Relaxed crystal structures

Sc2CS (P63/mmc), relaxed in r2SCAN:
{"group": "P6_3/mmc", "cell": {"a": 3.45, "c": 11.936}, "sites": [["Sc", "4f", "1/3", "2/3", 0.6024], ["C", "2a", 0, 0, 0], ["S", "2c", "1/3", "2/3", 0.25]]}

MgHfS2 (P63/mmc), relaxed in r2SCAN:
{"group": "P6_3/mmc", "cell": {"a": 3.497, "c": 12.957}, "sites": [["S", "4f", "1/3", "2/3", 0.6203], ["Mg", "2a", 0, 0, 0], ["Hf", "2c", "1/3", "2/3", 0.25]]}

ScSb (P63/mmc), relaxed in r2SCAN:
{"group": "P6_3/mmc", "cell": {"a": 4.16, "c": 13.743}, "sites": [["Sc", "4f", "1/3", "2/3", 0.6225], ["Sb", "2a", 0, 0, 0], ["Sb", "2c", "1/3", "2/3", 0.25]]}

YSb (P63/mmc), relaxed in r2SCAN:
{"group": "P6_3/mmc", "cell": {"a": 4.38, "c": 14.638}, "sites": [["Y", "4f", "1/3", "2/3", 0.622], ["Sb", "2a", 0, 0, 0], ["Sb", "2c", "1/3", "2/3", 0.25]]}

YBi (P63/mmc), relaxed in r2SCAN:
{"group": "P6_3/mmc", "cell": {"a": 4.466, "c": 14.867}, "sites": [["Y", "4f", "1/3", "2/3", 0.622], ["Bi", "2a", 0, 0, 0], ["Bi", "2c", "1/3", "2/3", 0.25]]}

ScAs (P63/mmc), relaxed in r2SCAN:
{"group": "P6_3/mmc", "cell": {"a": 3.862, "c": 12.92}, "sites": [["Sc", "4f", "1/3", "2/3", 0.6217], ["As", "2a", 0, 0, 0], ["As", "2c", "1/3", "2/3", 0.25]]}

ScBi (P63/mmc), relaxed in PBEsol:
{"group": "P6_3/mmc", "cell": {"a": 4.202, "c": 13.843}, "sites": [["Sc", "4f", "1/3", "2/3", 0.6225], ["Bi", "2a", 0, 0, 0], ["Bi", "2c", "1/3", "2/3", 0.25]]}
